Relaxed structures: amorphous Sb40Ge8Se52

A learned potential made each cell by melting and quenching, and DFT then relaxed it at 0 K.

A cell of the glass, with its volume free (8 Ge, 40 Sb and 52 Se atoms), relaxed in r2SCAN+rVV10:
100
Lattice="14.6657 0 0 0 14.6657 0 0 0 14.6657" pbc="T T T"
Se 10.787 4.021 0.168
Sb 13.033 9.703 0.479
Se 1.807 3.724 0.681
Se 5.11 5.235 0.693
Se 8.065 10.616 0.691
Se 8.79 0.892 0.86
Sb 6.727 2.971 1.056
Se 2.734 10.938 1.082
Sb 13.026 3.183 1.225
Se 8.809 6.982 1.289
Se 0.211 8.067 1.349
Sb 6.828 8.624 1.822
Se 1.777 0.227 2.181
Se 13.688 12.548 2.234
Sb 3.341 4.604 2.578
Sb 8.449 4.827 2.645
Se 11.426 9.429 2.559
Se 12.185 1.472 3.016
Se 12.531 5.167 3.025
Sb 1.203 9.883 2.957
Sb 3.694 13.181 3.024
Se 9.822 12.835 3.1
Se 4.536 2.415 3.447
Ge 11.837 11.611 3.415
Sb 0.373 5.871 3.795
Se 2.98 8.159 3.897
Se 0.906 3.18 4.023
Sb 0.207 14.102 4.026
Se 6.469 5.779 4.146
Se 7.296 0.326 4.167
Se 5.702 11.31 4.403
Sb 12.41 3.252 4.941
Se 2.061 12.369 4.905
Sb 9.556 2.988 5.127
Se 9.039 9.369 5.07
Ge 9.218 13.943 5.107
Sb 5.657 3.655 5.444
Sb 10.419 7.224 5.362
Sb 5.407 13.707 5.434
Se 12.333 11.66 5.723
Ge 2.003 3.219 6.138
Se 3.533 5.033 6.212
Se 14.379 6.117 6.195
Sb 2.505 9.334 6.217
Se 10.606 0.853 6.286
Se 2.946 1.089 6.521
Ge 10.22 10.838 6.522
Sb 5.283 9.897 6.6
Sb 12.621 8.233 6.998
Se 8.642 12.55 6.968
Ge 9.403 4.177 7.528
Se 8.894 6.542 7.475
Se 0.469 3.312 7.936
Sb 4.261 12.057 8.255
Se 2.921 7.851 8.403
Se 14.335 14.403 8.425
Se 11.609 4.154 8.469
Se 10.882 9.82 8.501
Se 0.495 10.622 8.699
Sb 1.783 1.216 8.919
Se 7.813 3.118 8.949
Sb 6.06 5.062 9.067
Sb 11.328 6.689 9.102
Se 4.212 3.356 9.887
Sb 2.763 10.049 9.94
Ge 0.393 12.658 9.886
Sb 6.465 11.653 10.041
Sb 2.217 5.076 10.058
Sb 11.299 0.65 10.224
Se 13.972 6.606 10.191
Sb 10.136 12.588 10.337
Se 7.765 13.905 10.268
Se 5.936 8.427 10.35
Se 2.394 13.158 10.942
Sb 8.38 9.206 11.177
Sb 13.375 8.92 11.423
Se 13.323 12.364 11.528
Se 0.96 3.252 11.603
Se 9.807 2.14 11.699
Sb 6.327 6.219 11.791
Sb 13.362 4.571 11.854
Se 8.89 6.694 11.897
Sb 13.515 0.311 12.001
Sb 6.441 1.61 12.099
Se 3.022 6.326 12.26
Sb 4.892 11.469 12.454
Se 10.15 11.481 12.618
Sb 1.235 9.144 12.828
Se 7.505 3.679 13.344
Ge 6.923 9.974 13.326
Sb 8.046 14.176 13.276
Sb 3.581 4.08 13.48
Se 4.381 0.921 13.613
Sb 11.946 7.499 13.559
Sb 1.035 11.724 13.809
Ge 10.36 1.841 14.005
Se 13.977 5.894 13.978
Se 12.298 0.443 14.316
Se 5.519 8.275 14.278
Sb 5.546 13.402 14.479

A cell of the glass, with its volume free (8 Ge, 40 Sb and 52 Se atoms), relaxed in r2SCAN+rVV10:
100
Lattice="14.4766 0 0 0 14.4766 0 0 0 14.4766" pbc="T T T"
Sb 7.938 5.313 0.436
Se 5.263 10.964 0.426
Sb 1.507 1.721 0.494
Se 4.693 7.22 0.508
Se 1.525 9.605 0.513
Se 9.915 2.189 0.567
Sb 2.318 6.06 0.863
Sb 12.034 8.864 1.23
Ge 1.494 12.003 1.341
Se 6.158 2.856 1.531
Sb 12.883 11.699 1.554
Sb 13.596 2.907 1.653
Se 11.475 5.723 1.88
Sb 9.288 9.632 1.883
Se 10.772 13.179 2.019
Se 4.148 14.304 2.124
Sb 2.917 3.565 2.24
Sb 3.951 11.76 2.674
Sb 5.185 8.247 2.8
Sb 9.217 5.306 3.028
Se 13.973 0.105 3.133
Se 0.624 3.949 3.511
Se 7.879 14.234 3.541
Se 2.693 8.3 3.642
Se 13.081 8.386 3.618
Sb 5.864 1.364 3.671
Se 8.678 7.851 3.687
Se 5.609 6 4.142
Sb 1.932 0.38 4.318
Sb 13.298 10.913 4.35
Se 11.064 2.05 4.575
Se 10.663 10.94 4.776
Se 1.918 12.446 5.013
Ge 12.864 0.661 5.156
Sb 3.537 6.671 5.495
Se 12.674 5.157 5.622
Sb 9.035 0.727 5.704
Se 7.576 2.833 5.735
Sb 10.658 8.531 5.775
Se 5.193 10.679 5.89
Se 4.565 14.441 6.097
Se 3.38 3.546 6.22
Sb 0.487 6.249 6.164
Sb 7.789 11.31 6.158
Se 0.307 1.6 6.347
Se 12.364 13.45 6.774
Se 9.604 5.875 7.528
Sb 4.371 8.715 7.504
Se 8.637 9.26 7.477
Sb 5.028 2.023 7.61
Ge 11.721 4.815 7.734
Sb 1.833 10.084 7.715
Ge 4.83 12.528 7.781
Sb 1.529 4.208 8.009
Se 12.455 9.264 7.957
Sb 0.175 13.948 7.991
Se 7.343 12.965 8.087
Se 11.096 2.534 8.18
Sb 8.411 3.771 8.532
Se 6.313 5.612 8.516
Sb 0.12 7.865 8.562
Se 2.823 6.154 9.244
Se 3.089 1.29 9.302
Se 13.024 5.301 9.6
Se 14.1 1.177 9.944
Sb 5.852 9.787 9.912
Se 13.047 12.104 10.128
Sb 7.439 7.359 10.169
Se 2.056 10.815 10.228
Se 6.872 1.355 10.294
Sb 11.137 8.231 10.283
Sb 4.639 4.7 10.53
Sb 10.07 10.965 10.616
Se 10.373 0.424 10.794
Sb 11.448 3.037 10.765
Ge 4.682 0.769 10.965
Se 9.211 4.283 11.105
Ge 12.623 14.244 11.143
Se 4.958 12.858 11.273
Sb 3.453 8.927 11.359
Sb 7.558 13.355 11.406
Se 13.337 8.493 11.669
Se 7.786 10.446 11.913
Se 5.896 6.382 12.045
Sb 13.574 10.953 12.494
Sb 0.892 3.438 12.722
Se 2.665 5.328 12.793
Se 4.243 1.691 13.046
Se 10.252 7.693 13.039
Se 11.019 11.234 13.057
Se 13.195 0.08 13.417
Se 2.198 12.629 13.434
Ge 3.276 10.459 13.613
Sb 7.543 2.159 13.88
Sb 10.617 5.178 13.855
Ge 4.65 13.669 13.949
Se 7.474 13.941 14.053
Sb 10.543 14.244 14.102
Sb 7.927 8.132 14.21
Se 13.947 4.893 14.319

A cell of the glass, with its volume free (8 Ge, 40 Sb and 52 Se atoms), relaxed in r2SCAN+rVV10:
100
Lattice="14.4247 0 0 0 14.4247 0 0 0 14.4247" pbc="T T T"
Sb 3.984 4.311 0.044
Se 8.772 2.238 0.068
Se 3.672 12.243 0.073
Ge 1.002 0.405 0.169
Se 11.527 5.069 0.204
Ge 14.138 2.446 0.329
Sb 10.081 7.275 0.523
Sb 3.887 8.492 0.588
Se 6.842 10.298 0.676
Sb 6.144 12.833 0.672
Se 9.452 13.135 0.858
Sb 13.067 12.546 1.235
Se 5.053 6.292 1.368
Se 5.105 2.538 1.549
Sb 1.397 4.136 1.473
Se 0.169 10.493 1.613
Se 12.446 1.956 1.943
Sb 14.012 6.376 2.171
Sb 10.592 3.857 2.315
Se 11.792 8.383 2.288
Se 1.733 14.295 2.332
Se 8.718 6.26 2.519
Se 9.139 10.261 3.053
Ge 6.792 10.487 3.056
Se 5.659 12.524 3.365
Sb 2.581 2.426 3.454
Se 8.054 1.765 3.6
Se 1.796 7.041 3.603
Sb 6.418 3.857 3.711
Se 5.711 8.57 3.915
Se 12.361 12.072 3.97
Sb 10.814 14.124 3.954
Sb 12.57 4.995 4.329
Sb 10.5 7.244 4.298
Sb 3.459 5.16 4.75
Sb 1.51 9.456 4.679
Se 0.502 2.568 5.104
Sb 10.319 10.205 5.378
Se 9.03 12.918 5.43
Se 13.505 9.061 5.515
Sb 7.092 0.439 5.614
Se 3.041 13.758 5.64
Sb 0.387 14.397 5.572
Se 5.141 2.731 5.775
Se 7.898 5.188 5.911
Se 11.842 0.962 6.115
Sb 9.967 3.494 6.147
Ge 13.289 6.743 6.327
Sb 6.406 8.277 6.434
Sb 2.728 8.342 6.992
Se 8.348 9.867 7.074
Sb 2.406 4.087 7.183
Sb 4.678 10.418 7.301
Se 8.463 1.754 7.502
Ge 6.515 3.937 7.712
Se 11.25 7.056 7.651
Sb 10.481 13.986 7.906
Se 0.386 0.869 8.042
Se 12.414 12.042 8.111
Sb 3.208 14.241 8.138
Se 4.398 5.658 8.215
Sb 0.486 5.977 8.316
Sb 0.828 9.736 8.581
Se 5.792 13.42 8.647
Se 13.367 3.919 8.664
Sb 10.803 4.705 8.761
Se 8.104 6.295 9.158
Se 1.966 12.072 9.171
Se 5.588 9.541 9.557
Sb 13.674 13.626 9.725
Se 11.633 1.034 9.867
Se 4.382 2.496 10.047
Sb 10.056 10.285 10.172
Sb 12.382 8.474 10.504
Se 1.865 8.623 10.721
Se 7.972 2.162 10.791
Sb 4.446 5.019 10.771
Ge 5.517 13.518 11.044
Sb 1.221 2.513 11.246
Ge 8.82 6.916 11.24
Ge 3.908 9.838 11.208
Sb 9.356 14.038 11.256
Se 1.895 5.044 11.381
Se 11.19 6.465 11.558
Se 8.494 9.159 11.908
Se 11.232 11.977 11.89
Sb 3.192 12.382 11.944
Sb 5.751 1.596 12.073
Se 7.294 12.452 12.215
Sb 9.499 3.662 12.481
Se 13.427 3.054 12.565
Se 4.951 8.219 12.645
Se 7.865 5.601 13.076
Se 12.846 9.045 13.082
Se 2.707 1.447 13.193
Se 14.315 13.237 13.233
Sb 0.799 10.031 13.565
Sb 10.591 0.487 13.804
Se 1.571 7.587 14.191
Sb 10.879 11.019 14.376

A cell of the glass, with its volume free (8 Ge, 40 Sb and 52 Se atoms), relaxed in r2SCAN+rVV10:
100
Lattice="14.4242 0 0 0 14.4242 0 0 0 14.4242" pbc="T T T"
Se 11.241 3.482 0.121
Sb 0.599 4.548 0.235
Sb 8.624 3.723 0.336
Se 2.216 0.908 0.41
Se 6.567 14.155 0.413
Sb 4.645 12.407 0.545
Ge 12.477 5.394 0.724
Se 1.165 7.666 0.976
Se 12.974 0.521 1.095
Sb 2.88 9.547 1.206
Ge 11.596 8.33 1.857
Se 6.218 10.745 1.958
Sb 0.789 13.749 1.968
Se 9.41 1.136 2.117
Se 5.703 2.428 2.18
Se 3.792 5.574 2.309
Se 9.367 9.108 2.325
Se 12.971 10.164 2.33
Sb 5.069 8.066 2.401
Se 8.517 5.199 2.481
Se 0.591 4.339 2.934
Se 12.209 6.281 2.976
Se 3.537 12.93 3.073
Sb 11.464 14.158 3.235
Sb 7.079 0.512 3.293
Sb 2.535 2.667 3.282
Sb 2.092 10.748 3.733
Sb 12.97 2.284 3.761
Sb 9.448 11.459 3.836
Sb 5.798 4.288 4.018
Sb 9.739 3.458 4.081
Se 0.745 0.863 4.305
Sb 7.878 7.849 4.744
Se 0.76 7.826 4.821
Sb 11.933 10.302 4.821
Se 13.463 12.409 4.957
Se 4.149 9.878 5.053
Se 7.629 2.387 5.209
Se 4.523 0.656 5.44
Se 3.538 3.811 5.462
Sb 3.243 7.428 5.516
Se 8.009 10.273 5.696
Se 9.93 13.956 5.778
Sb 10.48 7.095 5.89
Se 13.107 3.577 6.089
Se 9.498 4.785 6.401
Sb 5.44 12.837 6.408
Se 6.324 7.023 6.711
Ge 12.041 13.259 6.716
Sb 13.911 8.262 7.076
Sb 5.304 1.981 7.58
Se 11.405 11.241 7.744
Sb 2.916 12.724 7.829
Se 13.534 0.279 7.868
Ge 12.231 2.318 7.919
Se 0.203 5.942 8.014
Ge 9.109 12.398 8.009
Se 1.373 9.74 8.075
Se 9.856 7.997 8.244
Se 6.725 14.257 8.162
Sb 9.579 1.851 8.339
Sb 3.014 7.78 8.445
Sb 5.307 9.531 8.368
Sb 7.921 6.344 8.79
Ge 3.366 0.715 8.931
Se 1.477 2.187 9.03
Se 10.065 14.091 9.646
Se 4.141 11.552 9.809
Sb 12.975 5.909 10.021
Se 12.931 3.27 10.11
Sb 14.162 11.837 10.101
Se 8.646 10.73 10.184
Se 12.936 9.425 10.425
Sb 6.5 8.124 10.635
Se 4.855 6.002 10.662
Se 7.063 2.635 10.836
Sb 9.717 2.782 11.088
Se 9.892 5.393 11.096
Se 3.856 0.603 11.281
Sb 2.504 2.843 11.371
Sb 10.517 9.207 11.408
Sb 7.52 12.698 11.565
Se 13.068 13.608 11.592
Ge 6.333 4.604 11.949
Se 2.464 9.085 11.936
Se 0.348 5.933 11.972
Sb 2.039 11.661 11.958
Se 5.772 10.991 12.62
Sb 0.171 8.488 13.019
Sb 8.277 6.11 13.067
Sb 0.356 1.938 13.291
Se 10.933 10.734 13.429
Se 4.933 3.599 13.606
Ge 12.686 12.619 13.793
Sb 3.695 5.861 14.099
Se 11.646 7.401 14.074
Sb 8.919 12.676 14.137
Se 0.445 11.425 14.157
Sb 7.662 10.079 14.264
Se 5.849 7.44 14.35

A cell of the glass, with its volume free (8 Ge, 40 Sb and 52 Se atoms), relaxed in r2SCAN+rVV10:
100
Lattice="14.573 0 0 0 14.573 0 0 0 14.573" pbc="T T T"
Sb 3.86 0.502 0.266
Se 14.539 12.2 0.364
Se 5.533 6.034 0.549
Se 9.297 14.215 0.492
Sb 6.962 12.93 0.575
Sb 13.233 3.297 0.933
Sb 2.474 7.942 0.853
Se 4.532 2.854 1.062
Se 10.234 4.454 1.103
Ge 0.366 14.47 1.07
Se 12.705 7.967 1.492
Se 10.594 11.124 1.617
Sb 6.243 9.324 1.714
Se 12.911 0.849 1.78
Sb 8.472 2.384 1.775
Se 8.318 7.621 1.829
Sb 1.297 3.65 2.047
Sb 0.333 9.159 2.409
Se 7.013 11.536 2.787
Se 2.026 14.401 2.803
Se 6.444 0.64 3.053
Sb 3.07 6.229 3.074
Sb 10.887 9.028 3.088
Se 13.666 4.521 3.186
Se 3.1 10.684 3.164
Se 10.312 1.686 3.507
Se 7.528 4.304 3.462
Sb 0.98 12.175 3.85
Ge 6.403 2.449 4.53
Sb 5.301 7.325 4.455
Sb 0.74 7.243 4.562
Sb 4.002 3.453 4.827
Se 12.951 13.961 4.782
Se 9.43 12.35 4.895
Ge 3.796 9.433 5.096
Se 12.618 10.054 5.065
Sb 9.623 3.537 5.187
Ge 11.662 12.137 5.624
Se 0.909 1.789 5.705
Se 8.162 8.537 5.685
Se 11.372 6.58 6.041
Sb 3.333 0.962 6.096
Se 5.126 11.175 6.093
Se 1.84 8.816 6.333
Se 1.692 12.567 6.308
Se 7.892 1.93 6.382
Sb 4.482 5.626 6.74
Sb 14.395 14.307 6.904
Se 11.858 2.753 7.042
Ge 6.788 9.838 7.107
Sb 10.3 8.666 7.278
Sb 8.997 13.267 7.311
Se 6.956 5.003 7.355
Sb 0.529 5.145 7.49
Se 11.463 12.535 7.981
Sb 12.203 5.171 8.075
Se 5.944 0.011 8.422
Sb 4.279 2.044 8.597
Se 5.532 8.423 8.554
Se 7.995 11.195 8.63
Se 0.932 2.882 8.729
Sb 10.315 1.554 9.005
Ge 7.154 6.727 8.963
Sb 14.242 10.797 9.398
Sb 4.891 12.391 9.396
Se 9.3 7.553 9.461
Se 12.543 8.839 9.454
Se 2.441 13.228 9.711
Se 0.996 6.375 9.772
Se 9.633 3.861 9.935
Sb 12.821 1.266 10.573
Sb 7.199 3.234 10.645
Sb 2.624 1.039 10.696
Se 3.257 9.196 10.796
Se 8.48 14.467 10.93
Se 6.415 5.768 11.017
Sb 0.985 4.114 11.068
Se 13.324 12.408 11.214
Se 12.984 3.747 11.432
Ge 1.162 10.053 11.487
Sb 12.68 7.316 11.568
Se 6.853 10.241 11.779
Sb 6 12.946 12.041
Se 4.739 0.91 12.254
Se 10.213 11.599 12.422
Sb 1.095 12.528 12.554
Ge 9.907 13.96 12.748
Se 11.829 0.766 12.911
Se 14.563 8.514 12.904
Se 10.673 8.266 12.99
Sb 4.666 9.371 13.013
Se 7.571 3.081 13.21
Sb 9.461 4.899 13.307
Sb 4.102 4.475 13.624
Se 3.977 11.816 13.616
Se 1.451 1.152 13.934
Sb 7.626 7.084 13.908
Sb 12.013 10.275 14.098
Sb 8.124 10.457 14.128
Sb 1.42 5.499 14.322

A cell of the glass, with its volume free (8 Ge, 40 Sb and 52 Se atoms), relaxed in r2SCAN+rVV10:
100
Lattice="14.5745 0 0 0 14.5745 0 0 0 14.5745" pbc="T T T"
Se 3.574 6.975 0.038
Se 11.533 9.939 0.061
Sb 8.724 12.332 0.635
Se 2.828 13.211 0.616
Se 2.943 3.968 0.713
Sb 11.942 4.247 0.656
Sb 13.742 0.235 0.798
Se 1.249 9.675 1.134
Sb 5.255 9.97 1.153
Se 5.406 1.487 1.296
Ge 5.021 13.749 1.345
Sb 8.584 7.781 1.603
Sb 2.475 1.719 1.934
Se 14.384 2.512 1.94
Ge 2.381 7.753 1.946
Sb 11.22 0.411 2.132
Sb 13.463 7.724 2.137
Se 6.999 5.781 2.259
Se 11.588 5.96 2.629
Sb 3.01 11.369 2.559
Se 7.363 9.828 2.753
Se 0.871 6.237 2.937
Se 11.138 12.572 3.17
Se 0.326 13.448 3.153
Se 3.99 8.529 3.505
Sb 10.1 3.165 3.613
Se 5.248 13.019 3.601
Sb 6.363 2.609 3.764
Se 4.024 4.888 3.867
Se 8.525 1.179 4.271
Sb 12.634 1.851 4.387
Sb 5.93 6.544 4.512
Se 12.956 8.855 4.456
Sb 13.273 12.354 4.705
Sb 2.224 1.631 4.886
Sb 8.854 12.509 5.063
Sb 4.897 0.633 5.334
Se 9.503 6.986 5.502
Sb 12.162 6.677 5.644
Ge 9.263 4.624 5.676
Se 10.023 10.332 5.853
Sb 1.85 8.841 6.007
Se 2.607 11.258 6.024
Se 6.926 4.335 6.083
Sb 3.19 4.01 6.207
Se 12.593 14.423 6.301
Se 0.92 5.43 6.543
Se 4.047 7.514 7.011
Sb 5.113 10.253 7.063
Se 6.857 12.537 7.068
Sb 10.155 13.999 7.238
Se 10.508 4.043 7.621
Sb 14.206 3.44 7.832
Ge 5.37 1.918 7.941
Se 12.258 7.674 8.032
Sb 10.673 11.256 8.205
Se 1.823 2.211 8.543
Se 0.976 8.773 8.55
Se 7.127 9.093 8.64
Se 7.635 1.302 8.698
Sb 10.104 6.391 8.73
Sb 2.337 6.652 8.841
Ge 8.052 11.305 8.756
Se 4.258 0.024 9.192
Se 3.955 10.966 9.237
Se 5.095 4.042 9.452
Se 14.12 12.084 9.607
Se 12.235 1.713 9.664
Ge 6.392 14.506 10.201
Sb 13.343 3.892 10.629
Sb 7.376 4.661 10.724
Sb 3.155 2.664 10.844
Se 7.442 12.434 10.827
Se 11.227 5.395 10.9
Se 4.123 7.433 11.045
Sb 5.419 9.788 11.036
Se 13.15 8.723 11.163
Sb 1.512 12.636 11.326
Ge 13.027 11.053 11.465
Se 10.867 12.074 11.528
Sb 12.988 0.152 11.609
Se 1.939 4.833 11.675
Sb 9.105 8.547 11.733
Se 1.016 0.602 11.854
Sb 8.505 2.205 11.91
Se 6.2 1.054 12.283
Sb 2.322 8.394 12.829
Se 3.637 10.615 12.944
Sb 11.576 7.817 13.055
Ge 9.73 10.716 13.23
Se 14.464 11.777 13.215
Sb 6.173 5.079 13.286
Se 12.329 1.801 13.467
Sb 7.072 7.852 13.648
Sb 0.862 3.527 13.782
Se 13.809 5.605 13.965
Se 9.832 5.28 14.084
Se 9.587 14.403 14.164
Se 6.204 12.298 14.375
Sb 8.153 3.346 14.562
